Relaxed structures from a DFT study of interstitial O in amorphous In-Zn oxide (In:Zn = 1:1)

They can include metastable forms and reference structures, such as a clean host or a free molecule. Learned potentials proposed many of the starting structures, and made any amorphous part.

A periodic cell (In36O91Zn36), relaxed in r2SCAN:
163
Lattice="12.7925 0 0 0 12.7925 0 0 0 12.7925" pbc="T T T"
Zn 5.788 9.55 0.017
Zn 9.091 9.669 0.11
O 2.958 4.011 0.339
O 8.474 5.922 0.46
In 12.511 0.96 0.552
O 1.736 1.495 0.566
Zn 4.829 3.359 0.616
O 11.316 6.408 0.66
In 6.609 6.836 0.694
O 11.859 3.112 0.846
In 0.073 8.063 0.75
O 3.643 12.242 0.823
O 8.588 2.647 0.884
O 7.401 8.877 0.888
In 5.701 12.548 0.933
O 10.542 0.659 1.184
O 1.358 6.51 1.207
O 1.229 10.278 1.242
O 7.701 12.775 1.335
Zn 12.477 4.98 1.418
In 3.147 9.846 1.867
O 9.638 10.096 1.93
O 5.228 10.423 1.909
Zn 9.703 6.116 1.982
Zn 7.357 1.834 2.216
In 10.304 2.657 2.215
Zn 2.332 3.565 2.18
In 2.434 0.28 2.269
O 5.85 3.142 2.37
O 0.413 12.689 2.402
In 9.524 12.133 2.466
O 12.317 8.622 2.624
O 6.033 6.807 2.689
O 0.774 4.482 2.897
In 7.805 9.361 2.936
O 10.185 4.597 3.029
Zn 2.145 6.395 3.018
O 3.228 8.112 3.039
In 0.146 10.584 3.019
O 9.009 7.539 3.089
Zn 10.545 8.715 3.092
O 5.778 0.283 3.224
O 5.753 10.039 3.223
O 2.89 2.013 3.275
O 8.855 1.3 3.405
O 3.503 4.859 3.352
In 5.604 5.002 3.522
O 2.955 11.408 3.624
O 11.252 11.71 3.807
In 4.844 2 3.98
O 11.554 2.154 3.975
Zn 12.455 0.489 4.106
O 8.385 11.235 4.055
In 4.951 8.14 4.236
Zn 4.777 11.625 4.318
Zn 0.068 3.58 4.415
Zn 7.242 12.674 4.569
Zn 10.115 4.874 4.912
O 7.111 8.573 4.915
O 0.808 9.759 4.891
Zn 9.83 1.746 4.984
O 10.278 9.117 5.013
O 5.633 3.579 5.11
O 1.675 6.326 5.119
Zn 8.844 7.637 5.095
O 4.94 6.308 5.293
In 3.173 4.842 5.45
O 4.133 0.715 5.528
In 10.051 11.177 5.45
O 0.941 0.1 5.601
Zn 2.363 1.508 5.729
O 1.658 3.339 5.666
O 3.727 9.378 5.691
In 2.242 11.145 5.729
O 9.133 3.346 5.819
O 5.994 11.385 5.838
O 11.825 4.333 5.947
Zn 11.989 9.122 5.914
O 9.7 6.327 6.037
O 7.295 1.028 6.139
In 1.903 8.156 6.074
O 10.337 0.434 6.323
Zn 0.269 5.716 6.441
In 7.121 3.14 6.591
In 7.086 9.776 6.629
O 12.543 7.548 6.921
O 11.633 10.842 6.934
Zn 12.242 0.136 7.017
O 8.654 11.023 7.064
In 5.422 0.166 7.176
In 5.463 6.265 7.326
In 10.587 3.247 7.404
O 3.85 4.694 7.425
O 1.748 9.861 7.475
Zn 0.954 3.134 7.567
O 7.117 4.981 7.572
O 3.196 7.404 7.624
In 8.611 0.297 7.692
O 5.952 8.42 7.722
O 3.738 11.675 7.679
O 2.422 1.775 7.76
In 10.662 6.882 7.806
In 3.899 9.446 7.909
O 5.742 2.212 8.014
O 12.181 2.042 8.052
O 9.588 8.594 8.124
O 0.988 5.011 8.285
Zn 10.176 10.465 8.326
Zn 0.231 10.463 8.429
O 8.893 2.362 8.468
O 10.307 4.934 8.536
In 3.896 2.926 8.613
O 0.555 12.401 8.636
O 6.8 12.644 8.878
In 2.59 0.031 9.032
In 2.886 5.912 9.051
In 8.339 4.788 9.284
O 5.12 6.277 9.445
O 9.719 12.314 9.389
O 11.615 10.223 9.703
Zn 12.694 5.437 9.839
In 6.197 8.036 9.936
Zn 9.029 8.499 9.937
O 4.328 9.278 9.931
In 12.617 0.988 10.009
O 4.232 1.119 9.992
O 11.431 6.842 9.983
O 7.502 9.646 10.044
Zn 9.522 1.519 10.106
In 6.25 1.634 10.144
O 8.127 6.697 10.23
O 3.507 4.132 10.261
O 1.688 1.696 10.531
O 6.877 3.683 10.476
Zn 11.869 8.583 10.634
In 7.684 11.619 10.587
Zn 5.281 4.931 10.842
O 2.375 6.708 10.915
O 2.542 11.772 10.935
Zn 10.883 11.504 11.008
O 11.105 1.812 11.093
O 7.947 0.99 11.15
O 9.651 4.381 11.237
Zn 4.173 10.799 11.157
Zn 1.974 3.374 11.433
O 0.345 4.476 11.421
Zn 3.522 8.088 11.435
In 9.954 6.432 11.704
O 10.032 8.529 11.651
Zn 11.387 3.605 11.794
O 0.492 9.004 11.793
O 12.531 12.296 11.755
O 5.544 7.712 11.934
O 5.929 11.357 11.901
In 3.198 0.819 11.959
O 9.259 11.421 12.023
Zn 1.113 10.838 12.071
In 7.867 4.031 12.39
Zn 2.157 5.69 12.494
O 5.144 1.607 12.587
O 5.902 4.883 12.716
O 3.71 9.517 12.668
Zn 8.953 0.669 12.772

A periodic cell (In36O91Zn36), relaxed in HSE06:
163
Lattice="12.7925 0 0 0 12.7925 0 0 0 12.7925" pbc="T T T"
Zn 5.786 9.537 0.014
Zn 9.064 9.671 0.099
O 2.955 4.011 0.343
O 8.465 5.921 0.455
In 12.502 0.943 0.574
O 1.721 1.453 0.554
Zn 4.829 3.363 0.634
O 11.309 6.387 0.665
In 6.601 6.819 0.689
In 0.037 8.021 0.745
O 11.843 3.086 0.849
O 8.583 2.65 0.871
O 7.383 8.856 0.895
O 3.633 12.202 0.85
In 5.685 12.538 0.944
O 10.529 0.648 1.182
O 1.35 6.517 1.22
O 1.256 10.326 1.256
O 7.679 12.781 1.344
Zn 12.444 4.951 1.457
In 3.156 9.86 1.847
O 9.589 10.118 1.921
O 5.231 10.416 1.932
Zn 9.679 6.104 1.989
Zn 7.35 1.847 2.207
In 10.291 2.646 2.213
Zn 2.332 3.577 2.193
In 2.427 0.278 2.263
O 5.852 3.162 2.389
O 0.413 12.696 2.417
In 9.507 12.142 2.469
O 12.285 8.666 2.572
O 6.023 6.78 2.677
O 0.767 4.47 2.912
In 7.794 9.359 2.929
O 10.187 4.584 3.029
Zn 2.17 6.42 3.013
O 3.251 8.135 3.022
In 0.147 10.589 3.001
O 9.012 7.555 3.076
Zn 10.525 8.765 3.08
O 5.774 0.296 3.236
O 2.916 2.007 3.241
O 5.753 10.032 3.21
O 8.859 1.312 3.395
O 3.5 4.871 3.378
In 5.596 5.001 3.536
O 2.947 11.424 3.643
O 11.246 11.694 3.791
In 4.843 2.009 3.98
O 11.549 2.15 3.973
Zn 12.439 0.478 4.112
O 8.389 11.24 4.057
In 4.949 8.14 4.227
Zn 4.77 11.643 4.312
Zn 0.069 3.567 4.434
Zn 7.238 12.675 4.564
Zn 10.128 4.862 4.926
O 7.11 8.572 4.902
O 0.798 9.734 4.863
Zn 9.83 1.744 4.984
O 10.283 9.128 5.006
O 5.66 3.575 5.099
O 1.682 6.343 5.138
Zn 8.863 7.644 5.075
O 4.941 6.323 5.296
In 10.055 11.174 5.443
O 4.145 0.742 5.539
In 3.158 4.856 5.459
O 0.942 0.091 5.608
O 1.674 3.334 5.676
O 3.716 9.376 5.689
In 2.201 11.119 5.688
Zn 2.367 1.493 5.77
O 9.146 3.338 5.836
O 5.984 11.39 5.831
Zn 11.99 9.117 5.91
O 11.835 4.327 5.976
O 9.723 6.342 6.024
O 7.306 1.024 6.14
In 1.908 8.159 6.096
O 10.339 0.413 6.306
Zn 0.275 5.723 6.458
In 7.133 3.135 6.574
In 7.068 9.785 6.592
O 12.537 7.549 6.932
O 11.637 10.842 6.928
Zn 12.246 0.146 7.032
O 8.65 10.998 7.042
In 5.428 0.163 7.163
In 5.474 6.274 7.313
In 10.579 3.25 7.429
O 3.86 4.707 7.414
O 1.754 9.889 7.447
Zn 0.952 3.146 7.575
O 7.105 4.972 7.557
O 3.185 7.429 7.642
In 8.62 0.271 7.67
O 5.954 8.438 7.708
O 3.781 11.687 7.737
O 2.436 1.792 7.788
In 10.66 6.875 7.808
In 3.899 9.467 7.899
O 5.742 2.216 7.986
O 12.179 2.05 8.054
O 9.615 8.581 8.158
O 1.01 5.025 8.302
Zn 10.187 10.454 8.317
O 8.901 2.313 8.449
Zn 0.237 10.498 8.422
O 10.244 4.944 8.515
In 3.915 2.94 8.606
O 0.586 12.425 8.648
O 6.811 12.636 8.853
In 2.912 5.92 9.044
In 2.627 0.054 9.055
In 8.309 4.826 9.273
O 5.138 6.284 9.423
O 9.703 12.288 9.372
O 11.631 10.229 9.703
Zn 12.776 5.493 9.889
In 6.179 8.049 9.927
O 4.321 9.27 9.918
In 12.654 0.993 10.025
O 4.274 1.161 10.015
In 6.301 1.643 10.049
O 11.442 6.83 9.993
Zn 9.008 8.485 9.95
Zn 9.53 1.479 10.089
O 7.488 9.639 10.077
O 3.527 4.144 10.239
O 8.108 6.695 10.236
O 1.72 1.686 10.539
O 6.901 3.681 10.456
Zn 11.852 8.589 10.636
In 7.662 11.616 10.582
Zn 5.297 4.933 10.83
O 2.368 6.692 10.905
O 2.556 11.786 10.944
O 11.121 1.822 11.045
Zn 10.872 11.508 10.998
O 7.934 0.981 11.13
O 9.665 4.397 11.248
Zn 4.167 10.779 11.162
Zn 2.009 3.364 11.428
O 0.377 4.475 11.447
Zn 3.532 8.067 11.425
In 9.955 6.427 11.709
O 10.022 8.511 11.662
Zn 11.399 3.595 11.794
O 0.452 9.009 11.831
O 12.517 12.308 11.759
O 5.548 7.687 11.923
O 5.924 11.351 11.91
In 3.212 0.801 11.983
O 9.237 11.419 12.003
Zn 1.095 10.846 12.09
In 7.883 4.035 12.376
Zn 2.101 5.675 12.493
O 5.09 1.58 12.688
O 5.922 4.862 12.7
O 3.721 9.491 12.666
Zn 8.921 0.659 12.773

A periodic cell (In36O91Zn36, charge -1, net moment 1 μB), relaxed in r2SCAN:
163
Lattice="12.7925 0 0 0 12.7925 0 0 0 12.7925" pbc="T T T"
Zn 9.162 9.661 0.125
O 2.967 4.047 0.328
O 8.445 5.91 0.473
In 12.524 0.941 0.575
O 1.726 1.567 0.594
Zn 4.825 3.363 0.578
O 11.288 6.407 0.703
In 6.57 6.856 0.661
In 0.056 8.085 0.832
O 3.613 12.354 0.771
O 8.579 2.643 0.884
O 11.844 3.11 0.855
O 7.503 8.802 0.851
In 5.687 12.52 0.89
O 10.544 0.651 1.205
O 1.317 6.488 1.206
O 7.694 12.768 1.309
Zn 12.468 4.977 1.416
O 1.258 10.238 1.359
O 5.235 10.434 1.443
In 3.256 9.805 1.78
Zn 9.668 6.122 2.005
O 9.601 10.102 1.959
Zn 2.309 3.529 2.148
Zn 7.336 1.806 2.192
In 10.291 2.652 2.218
In 2.434 0.273 2.284
O 5.822 3.113 2.326
O 0.416 12.691 2.419
In 9.505 12.127 2.484
O 6.033 6.773 2.664
O 12.293 8.605 2.71
O 0.77 4.465 2.895
In 7.72 9.325 2.937
O 10.152 4.586 3.038
Zn 2.137 6.374 3.004
O 3.207 8.078 2.978
O 8.998 7.544 3.111
Zn 10.507 8.751 3.121
In 0.175 10.569 3.081
O 5.776 0.267 3.204
O 2.878 2.012 3.289
O 3.494 4.842 3.343
O 8.834 1.293 3.407
O 5.731 9.855 3.377
In 5.601 4.976 3.49
O 3.003 11.426 3.629
O 11.25 11.701 3.822
In 4.841 1.98 3.974
O 11.539 2.15 3.982
Zn 12.446 0.484 4.117
O 8.367 11.227 4.079
In 4.918 8.096 4.205
Zn 4.889 11.449 4.164
Zn 0.068 3.568 4.415
Zn 7.233 12.688 4.566
Zn 10.134 4.863 4.918
O 0.833 9.781 4.946
Zn 9.81 1.745 4.989
O 7.171 8.466 4.991
O 5.689 3.571 5.064
O 1.667 6.335 5.125
Zn 8.889 7.618 5.128
O 10.296 9.123 5.054
O 4.925 6.291 5.282
In 3.163 4.847 5.438
In 10.04 11.174 5.467
O 0.946 0.101 5.604
O 4.141 0.843 5.59
Zn 2.345 1.53 5.728
O 1.643 3.36 5.676
O 3.72 9.356 5.695
In 2.315 11.166 5.728
O 9.135 3.353 5.828
O 5.974 11.412 5.824
Zn 12.003 9.134 5.941
O 11.837 4.313 5.964
O 9.81 6.336 6.04
O 7.308 1.04 6.133
In 1.901 8.162 6.096
O 10.331 0.432 6.323
Zn 0.255 5.724 6.436
In 7.12 3.156 6.591
In 7.066 9.789 6.559
Zn 12.241 0.139 7.02
O 12.563 7.558 6.954
O 11.626 10.848 6.959
O 8.639 11.009 7.084
In 5.428 0.195 7.159
In 5.458 6.301 7.314
In 10.583 3.254 7.42
O 3.865 4.69 7.408
O 1.766 9.855 7.506
Zn 0.929 3.142 7.581
O 7.112 5.011 7.563
O 3.233 7.391 7.616
O 3.722 11.689 7.608
In 8.601 0.297 7.688
O 2.39 1.797 7.766
In 10.678 6.891 7.847
O 5.978 8.45 7.754
In 3.913 9.454 7.89
O 5.779 2.231 8.031
O 12.167 2.039 8.075
O 9.579 8.591 8.195
O 0.984 5.022 8.292
Zn 0.244 10.463 8.44
Zn 10.179 10.466 8.351
O 8.903 2.352 8.465
O 10.261 4.941 8.539
In 3.91 2.918 8.583
O 0.547 12.405 8.631
O 6.792 12.638 8.87
In 2.591 0.035 8.984
In 2.894 5.896 9.031
In 8.311 4.798 9.292
O 9.689 12.285 9.389
O 5.117 6.273 9.454
O 11.629 10.223 9.713
O 4.212 1.142 9.933
Zn 12.752 5.475 9.878
O 4.333 9.298 9.902
In 12.636 0.955 10.046
O 11.436 6.828 9.989
In 6.156 8.032 9.958
Zn 8.99 8.472 9.985
Zn 9.537 1.526 10.096
In 6.22 1.604 10.214
O 3.502 4.128 10.239
O 8.072 6.682 10.277
O 7.478 9.591 10.356
O 1.674 1.747 10.537
O 6.879 3.669 10.482
In 7.768 11.637 10.538
Zn 11.852 8.573 10.644
Zn 5.273 4.89 10.813
O 2.333 6.705 10.875
O 2.573 11.837 10.864
O 7.977 0.993 11.144
O 11.109 1.79 11.106
Zn 4.186 10.82 11.144
Zn 10.981 11.459 11.091
O 9.653 4.377 11.25
Zn 1.967 3.405 11.446
Zn 3.438 8.141 11.378
O 0.335 4.499 11.461
In 9.956 6.414 11.746
O 10.049 8.499 11.663
Zn 11.386 3.588 11.8
O 5.939 11.461 11.772
O 12.616 12.276 11.788
In 3.165 0.867 11.924
O 0.387 9.015 11.87
O 5.433 7.863 11.997
O 9.316 11.419 12.03
Zn 1.341 10.711 12.13
In 7.857 4.033 12.396
O 5.175 1.642 12.475
Zn 2.136 5.724 12.483
O 3.205 9.664 12.453
Zn 6.092 9.657 12.619
O 5.884 4.914 12.684
Zn 8.974 0.657 12.77

A periodic cell (In36O91Zn36, charge -1, net moment 1 μB), relaxed in HSE06:
163
Lattice="12.7925 0 0 0 12.7925 0 0 0 12.7925" pbc="T T T"
Zn 9.137 9.665 0.133
O 2.952 4.014 0.27
O 8.419 5.905 0.466
In 12.51 0.944 0.629
O 1.715 1.558 0.647
Zn 4.823 3.383 0.551
In 6.549 6.847 0.647
O 11.237 6.307 0.701
O 3.705 12.48 0.74
In 12.663 7.885 0.771
O 8.56 2.66 0.896
O 11.805 3.069 0.857
O 7.481 8.784 0.866
In 5.719 12.537 0.852
O 10.515 0.641 1.215
O 1.274 6.462 1.205
O 7.68 12.779 1.319
O 5.173 10.436 1.435
Zn 12.402 4.883 1.485
O 1.568 10.72 1.491
In 3.276 9.605 1.695
Zn 2.175 3.246 1.985
Zn 9.593 6.096 2.025
O 9.53 10.14 1.967
Zn 7.314 1.819 2.207
In 10.259 2.635 2.236
In 2.416 0.093 2.27
O 5.79 3.107 2.291
O 0.36 0 2.484
O 12.287 8.803 2.515
In 9.491 12.147 2.518
O 6.046 6.737 2.65
O 0.812 4.37 2.862
O 3.233 7.98 2.939
In 7.72 9.321 2.943
O 10.193 4.588 3.036
Zn 2.164 6.223 2.956
O 9.059 7.584 3.098
Zn 10.533 8.852 3.111
In 0.216 10.652 3.062
O 5.788 0.285 3.236
O 2.868 1.886 3.246
O 5.713 9.81 3.323
O 8.828 1.314 3.412
O 3.518 4.775 3.378
In 5.6 4.955 3.48
O 3.03 11.539 3.834
O 11.237 11.693 3.833
In 4.799 1.99 3.948
O 11.505 2.17 4.003
O 8.364 11.243 4.106
Zn 4.919 11.418 4.133
Zn 12.406 0.503 4.186
In 4.923 8.071 4.201
Zn 0.084 3.546 4.43
Zn 7.22 12.704 4.587
Zn 10.149 4.852 4.937
O 0.838 9.771 4.905
Zn 9.787 1.746 5.016
O 5.799 3.548 4.995
O 7.201 8.487 4.978
O 10.335 9.142 5.042
O 1.666 6.322 5.121
Zn 8.938 7.645 5.108
O 4.943 6.291 5.283
In 3.153 4.838 5.43
In 10.042 11.176 5.483
O 0.915 0.109 5.659
O 4.206 1.076 5.717
Zn 2.339 1.507 5.749
O 1.645 3.352 5.687
O 3.723 9.299 5.684
In 2.279 11.162 5.769
O 5.953 11.422 5.831
O 9.147 3.36 5.858
Zn 12.033 9.155 5.947
O 11.848 4.312 5.983
O 9.822 6.348 6.04
In 1.914 8.148 6.07
O 7.336 1.037 6.16
O 10.327 0.417 6.33
Zn 0.267 5.726 6.447
In 7.054 9.808 6.532
In 7.126 3.154 6.578
O 12.561 7.558 6.95
O 11.63 10.849 6.976
Zn 12.232 0.165 7.068
O 8.634 10.994 7.08
In 5.44 0.207 7.17
In 5.475 6.3 7.297
In 10.586 3.271 7.446
O 3.886 4.691 7.372
O 1.759 9.846 7.483
Zn 0.917 3.145 7.584
O 7.111 5.008 7.559
O 3.212 7.394 7.62
O 3.705 11.695 7.59
In 8.601 0.287 7.696
O 5.981 8.463 7.732
O 2.361 1.805 7.805
In 10.686 6.9 7.845
In 3.909 9.444 7.862
O 12.155 2.05 8.101
O 5.832 2.253 8.063
O 9.623 8.592 8.234
O 0.996 5.029 8.299
Zn 0.248 10.485 8.444
Zn 10.192 10.471 8.365
O 8.933 2.338 8.463
In 3.939 2.899 8.506
O 10.249 4.966 8.543
O 0.558 12.416 8.674
O 6.787 12.635 8.87
In 2.604 0.038 8.997
In 2.908 5.883 9.001
In 8.304 4.803 9.275
O 5.128 6.301 9.43
O 9.667 12.262 9.384
O 11.652 10.235 9.744
O 4.215 1.141 9.889
Zn 12.784 5.522 9.887
In 6.156 8.057 9.93
O 4.333 9.31 9.874
O 11.456 6.854 10.02
Zn 8.996 8.464 10.006
In 12.659 0.958 10.085
Zn 9.534 1.505 10.092
In 6.21 1.618 10.231
O 3.538 4.124 10.158
O 8.08 6.674 10.271
O 7.483 9.586 10.351
O 6.911 3.678 10.476
In 7.76 11.634 10.523
O 1.685 1.737 10.576
Zn 11.855 8.603 10.692
Zn 5.298 4.891 10.768
O 2.314 6.672 10.853
O 2.581 11.866 10.894
O 7.971 0.976 11.138
O 11.11 1.787 11.084
Zn 10.989 11.459 11.126
Zn 4.16 10.809 11.157
Zn 2.004 3.45 11.327
O 9.652 4.374 11.262
Zn 3.462 8.102 11.302
O 0.342 4.494 11.446
In 9.91 6.394 11.722
O 10.044 8.466 11.709
Zn 11.39 3.575 11.792
O 5.939 11.433 11.771
O 12.606 12.308 11.834
In 3.181 0.916 11.924
O 5.437 7.869 11.976
O 9.297 11.405 12.015
O 0.265 9.123 12.051
Zn 1.342 10.766 12.217
O 5.214 1.696 12.374
In 7.851 4.028 12.39
O 3.137 9.591 12.413
Zn 2.076 5.687 12.477
O 5.886 4.929 12.648
Zn 6.107 9.651 12.62
Zn 8.956 0.65 12.774

A periodic cell (In36O91Zn36, charge -1, net moment 1 μB), relaxed in r2SCAN:
163
Lattice="12.7925 0 0 0 12.7925 0 0 0 12.7925" pbc="T T T"
O 3.847 9.385 0.062
O 2.896 3.919 0.308
In 12.422 1 0.381
O 8.486 5.924 0.403
O 1.714 1.34 0.473
Zn 4.766 3.342 0.605
O 11.349 6.375 0.657
In 6.589 6.724 0.683
In 0.061 7.956 0.734
O 7.297 8.829 0.858
O 3.766 12.204 0.876
In 5.743 12.655 0.891
O 11.889 3.129 0.961
O 10.44 0.704 1.1
O 1.656 6.739 1.146
O 7.721 0.063 1.255
O 1.456 10.409 1.313
O 8.47 3.158 1.416
Zn 12.177 4.961 1.749
O 9.447 10.202 1.781
Zn 9.562 6.145 1.995
In 3.294 9.752 2.058
In 2.362 0.175 2.2
Zn 2.295 3.521 2.165
Zn 7.347 1.864 2.271
In 10.288 2.669 2.251
O 5.688 3.036 2.342
O 0.317 12.727 2.327
O 12.189 8.77 2.468
In 9.513 12.183 2.464
O 6.005 6.706 2.673
O 0.823 4.597 2.917
Zn 10.405 8.871 2.948
In 7.593 9.482 2.871
O 5.399 9.864 2.891
O 10.452 4.76 3.004
Zn 2.15 6.31 2.985
O 8.897 7.652 3.007
In 0.167 10.632 2.956
O 5.831 0.25 3.185
O 2.803 1.933 3.211
O 3.488 4.784 3.369
O 3.094 8.074 3.407
O 8.834 1.238 3.48
In 5.595 4.896 3.515
O 3.002 11.422 3.638
O 11.228 11.726 3.767
In 4.758 1.908 3.949
O 11.562 2.22 3.978
O 8.362 11.234 4.025
Zn 12.445 0.527 4.055
Zn 4.923 11.402 4.116
In 5.093 8.122 4.221
Zn 0.079 3.665 4.453
Zn 7.296 12.744 4.618
O 0.89 9.787 4.791
Zn 10.136 4.954 4.9
O 7.094 8.727 4.945
O 10.322 9.134 4.929
Zn 9.862 1.76 5.011
O 5.737 3.449 5.046
Zn 8.809 7.755 5.011
O 1.626 6.318 5.169
O 4.963 6.26 5.242
In 10.047 11.177 5.421
O 0.944 0.117 5.538
In 3.134 4.849 5.452
O 4.117 0.783 5.584
O 1.635 3.345 5.666
In 2.217 8.222 5.674
O 3.944 9.48 5.712
In 2.33 11.224 5.748
O 6.043 11.462 5.686
Zn 2.344 1.527 5.759
O 9.182 3.377 5.793
Zn 12.099 9.076 5.775
O 11.833 4.481 5.945
O 9.499 6.358 5.974
O 10.444 0.424 6.279
O 7.473 0.955 6.291
Zn 0.273 5.872 6.546
In 7.153 3.059 6.583
In 7.025 9.926 6.761
O 11.677 10.766 6.828
Zn 12.298 0.141 6.966
O 12.314 7.592 6.986
In 5.428 0.084 7.16
O 8.768 11.091 7.176
In 5.466 6.251 7.268
O 1.774 9.74 7.343
In 10.655 3.352 7.383
O 3.866 4.638 7.384
O 7.073 4.918 7.515
O 3.293 7.362 7.485
Zn 1.016 3.196 7.608
O 3.598 11.696 7.592
In 10.495 6.894 7.734
In 8.921 0.4 7.834
O 2.445 1.821 7.779
O 5.994 8.377 7.785
In 3.873 9.416 7.942
O 5.806 2.056 8.034
O 12.234 2.112 7.986
Zn 10.275 10.176 8.114
O 9.297 8.53 8.154
O 1.005 5.073 8.304
Zn 0.267 10.396 8.305
O 8.996 2.528 8.531
O 10.258 5.008 8.52
O 6.184 11.192 8.482
O 0.577 12.336 8.546
In 4.014 2.888 8.582
In 2.557 0.062 9.039
In 2.918 5.916 8.995
In 8.292 4.724 9.221
O 7.394 0.197 9.34
O 10.392 0.14 9.407
O 5.077 6.159 9.388
O 11.566 10.158 9.567
In 12.469 0.912 9.876
Zn 0.016 5.609 9.891
In 6.105 7.863 9.935
O 4.288 1.019 9.99
O 11.415 6.86 10.04
Zn 8.95 8.388 10.003
O 4.243 9.177 9.998
O 3.509 4.07 10.225
O 8.098 6.586 10.222
Zn 9.671 1.901 10.301
In 6.285 1.7 10.391
O 6.796 3.758 10.412
In 7.27 11.277 10.432
O 1.621 1.581 10.472
Zn 11.839 8.623 10.678
O 7.379 9.287 10.711
Zn 10.801 11.518 10.795
Zn 5.238 4.925 10.903
O 2.295 6.666 10.86
O 2.486 11.719 10.966
O 11.377 1.934 11.289
Zn 1.99 3.276 11.31
O 9.733 4.307 11.272
Zn 4.014 10.664 11.264
O 0.468 4.537 11.427
O 8.146 1.764 11.531
Zn 3.443 7.96 11.588
In 9.956 6.381 11.684
O 10.021 8.51 11.664
O 9.055 11.403 11.672
O 12.41 12.188 11.731
O 0.462 9.034 11.848
In 3.201 0.747 11.917
Zn 11.537 3.746 11.914
O 5.413 7.449 11.92
O 5.8 11.333 11.934
Zn 1.026 10.869 12.169
In 7.928 3.863 12.372
O 5.191 1.61 12.469
Zn 1.963 5.58 12.466
Zn 8.97 0.39 12.579
Zn 5.818 9.397 12.629
O 5.948 4.762 12.741
Zn 8.944 9.671 12.771

A periodic cell (In36O91Zn36, charge -1, net moment 1 μB), relaxed in HSE06:
163
Lattice="12.7925 0 0 0 12.7925 0 0 0 12.7925" pbc="T T T"
O 3.838 9.38 0.068
O 2.904 3.905 0.309
In 12.417 0.987 0.392
O 8.482 5.918 0.402
O 1.703 1.296 0.461
Zn 4.783 3.346 0.588
O 11.34 6.352 0.676
In 6.594 6.715 0.67
In 0.025 7.908 0.731
O 7.289 8.821 0.86
O 3.793 12.228 0.872
In 5.751 12.678 0.87
O 11.88 3.104 0.973
O 10.442 0.69 1.116
O 1.639 6.736 1.149
O 7.711 0.069 1.264
O 1.512 10.513 1.349
O 8.484 3.141 1.397
Zn 12.156 4.926 1.78
O 9.411 10.226 1.787
Zn 9.557 6.143 1.996
In 3.301 9.744 2.065
In 2.358 0.143 2.182
Zn 2.294 3.506 2.171
Zn 7.347 1.879 2.277
In 10.282 2.654 2.256
O 5.684 3.049 2.335
O 12.177 8.833 2.405
O 0.315 12.741 2.352
In 9.505 12.191 2.48
O 6 6.682 2.655
O 0.825 4.587 2.928
Zn 10.406 8.917 2.944
In 7.592 9.488 2.862
O 5.399 9.854 2.888
O 10.434 4.743 3.008
Zn 2.156 6.3 2.98
O 8.91 7.675 2.986
In 0.175 10.65 2.953
O 5.838 0.27 3.193
O 2.823 1.905 3.172
O 3.489 4.777 3.396
O 3.11 8.072 3.398
O 8.842 1.246 3.479
In 5.588 4.894 3.518
O 3.012 11.429 3.661
O 11.222 11.719 3.77
In 4.755 1.917 3.934
O 11.554 2.22 3.989
O 8.363 11.239 4.035
Zn 12.438 0.525 4.072
Zn 4.935 11.412 4.093
In 5.102 8.114 4.208
Zn 0.074 3.664 4.474
Zn 7.293 12.749 4.623
O 0.894 9.776 4.774
Zn 10.128 4.926 4.912
O 7.087 8.738 4.928
O 10.327 9.144 4.924
Zn 9.859 1.75 5.024
O 5.783 3.439 5.012
Zn 8.815 7.768 4.977
O 1.631 6.331 5.181
O 4.97 6.269 5.242
In 10.046 11.175 5.426
In 3.122 4.862 5.461
O 0.944 0.109 5.559
O 4.133 0.843 5.594
O 1.642 3.35 5.676
In 2.231 8.226 5.655
O 3.938 9.468 5.713
In 2.32 11.213 5.747
O 6.026 11.471 5.689
Zn 2.341 1.522 5.786
O 9.19 3.361 5.821
Zn 12.104 9.08 5.776
O 9.463 6.353 5.941
O 11.831 4.485 5.971
O 10.438 0.407 6.288
O 7.483 0.957 6.298
In 7.153 3.055 6.573
Zn 0.282 5.88 6.567
In 7.006 9.939 6.736
O 11.672 10.76 6.83
Zn 12.29 0.142 6.988
O 12.277 7.58 6.978
In 5.412 0.099 7.142
O 8.757 11.073 7.168
In 5.472 6.258 7.258
O 1.764 9.738 7.328
In 10.649 3.36 7.41
O 3.878 4.641 7.372
O 7.056 4.907 7.508
O 3.285 7.36 7.487
Zn 1.013 3.205 7.618
O 3.583 11.705 7.58
In 10.461 6.88 7.681
In 8.915 0.393 7.839
O 2.446 1.833 7.799
O 5.987 8.399 7.769
In 3.845 9.402 7.932
O 5.803 2.053 8.021
O 12.228 2.127 8.005
Zn 10.275 10.155 8.107
O 9.317 8.506 8.169
O 1.024 5.086 8.32
Zn 0.262 10.413 8.308
O 9.006 2.52 8.533
O 10.215 5.028 8.505
O 6.173 11.235 8.483
In 4.025 2.89 8.566
O 0.584 12.348 8.565
In 2.565 0.071 9.042
In 2.938 5.914 8.989
In 8.27 4.731 9.209
O 7.392 0.179 9.337
O 10.4 0.139 9.397
O 5.088 6.178 9.371
O 11.562 10.15 9.572
In 12.479 0.919 9.888
Zn 0.067 5.642 9.928
In 6.09 7.888 9.921
O 4.293 1.029 9.987
Zn 8.943 8.351 10.011
O 4.233 9.184 9.981
O 11.429 6.839 10.103
O 3.529 4.072 10.198
O 8.079 6.568 10.229
Zn 9.668 1.889 10.299
In 6.296 1.689 10.371
O 6.808 3.738 10.393
O 1.63 1.578 10.474
In 7.282 11.289 10.451
Zn 11.818 8.626 10.697
O 7.378 9.301 10.652
Zn 10.806 11.527 10.789
Zn 5.266 4.92 10.869
O 2.307 6.65 10.855
O 2.499 11.726 10.964
O 11.379 1.92 11.291
Zn 2.007 3.282 11.288
O 9.742 4.305 11.288
Zn 4.018 10.662 11.269
O 0.481 4.525 11.442
O 8.142 1.759 11.529
Zn 3.457 7.957 11.575
In 9.955 6.366 11.69
O 10.002 8.489 11.681
O 9.056 11.407 11.675
O 12.408 12.192 11.741
In 3.202 0.745 11.915
Zn 11.546 3.728 11.923
O 5.426 7.461 11.912
O 0.429 9.041 11.897
O 5.811 11.322 11.939
Zn 1.025 10.873 12.189
O 5.191 1.607 12.449
In 7.941 3.854 12.363
Zn 1.967 5.568 12.478
Zn 8.965 0.395 12.597
Zn 5.809 9.394 12.642
O 5.968 4.76 12.711
Zn 8.939 9.672 12.774
